Computed properties of Mn3AsCl2Br (Pm)

This crystal was built from Cd3AsCl2Br (Pm; itself a constructed crystal) by replacing Cd by Mn.

How was it computed?
PBEsol: plane-wave DFT (VASP), gave the structure
MACE-MPA-0: machine-learned potential, relaxed for itself
r2SCAN: meta-GGA DFT (VASP), at the PBEsol geometry

Computing times, on virtual CPUs of a shared AMD EPYC server
Method | k-points | One run
PBEsol (VASP) | 6×9×5 | not given
r2SCAN (VASP) | 6×9×5 | not given
HSE06 (VASP) | 3×5×3 | not given
MACE-MPA-0 | n/a | under 1 s on 1 CPU
PBEsol+DMFT (w2dynamics) | 10×6×6 | 16 min on 16 CPUs
One run is the wall time to compute the 7-atom cell from scratch, at fixed geometry with those k-points, plus any analysis of its bands, orbitals and charges, which differs between methods. DMFT's k-points and times are for primitive cells, which can have fewer atoms, and one run covers its bands and all the iterations of its loop.

The formation energy's elemental references include the Br2 molecule and antiferromagnetic fcc Mn. The density of states is a broadened average over interpolated bands, and can be 20% or more from the value at the Fermi level itself. The spins were started parallel, and another order may lie lower. A review of the runs doubts the band gap and density of states from r2SCAN (VASP), as the result may owe much to the strain of another method's geometry.

Where are the atoms?
Monoclinic, Pm (No. 6), with a = 6.722 Å, b = 3.834 Å, c = 7.404 Å, β = 90.2°
Cl 1a (0.360, 0, 0.026), 1b (0.356, 1/2, 0.559)
As 1a (0.850, 0, 0.720)
Br 1b (0.891, 1/2, 0.223)
Mn 1a (0.012, 0, 0.018), 1a (0.484, 0, 0.729), 1b (0.992, 1/2, 0.562)

What is known of its stability?
At 0 K, MACE-MPA-0 finds almost no stiffness against one strain.

What does the calculation predict?
Property | PBEsol | MACE-MPA-0 | r2SCAN
Formation energy (eV/atom) | −0.341 | −0.619 | n/a
Spin moment per atom (μB) | 2.05 | n/a | 2.11
Volume per atom (Å³) | 27.26 | 30.06 | n/a
Density of states at E_F (states/eV per atom) | 0.67 | n/a | 0.53

It has no band gap in PBEsol, and the states at the Fermi level are mainly Mn d. Dynamical mean-field theory (PBEsol+DMFT in w2dynamics; U = 6.8 eV and J = 0.76 eV on Mn d; a static U of 2 eV on As p and 3 eV on Br p and 4 eV on Cl p) describes the paramagnet at 600 K. Such results depend on U and J, and a gap is typically 0.6 eV off. The paramagnet is an insulator, whose gap is set by a wide band with few states. It has a gap of about 1.3 eV and unscreened d moments of up to 4.8 μB.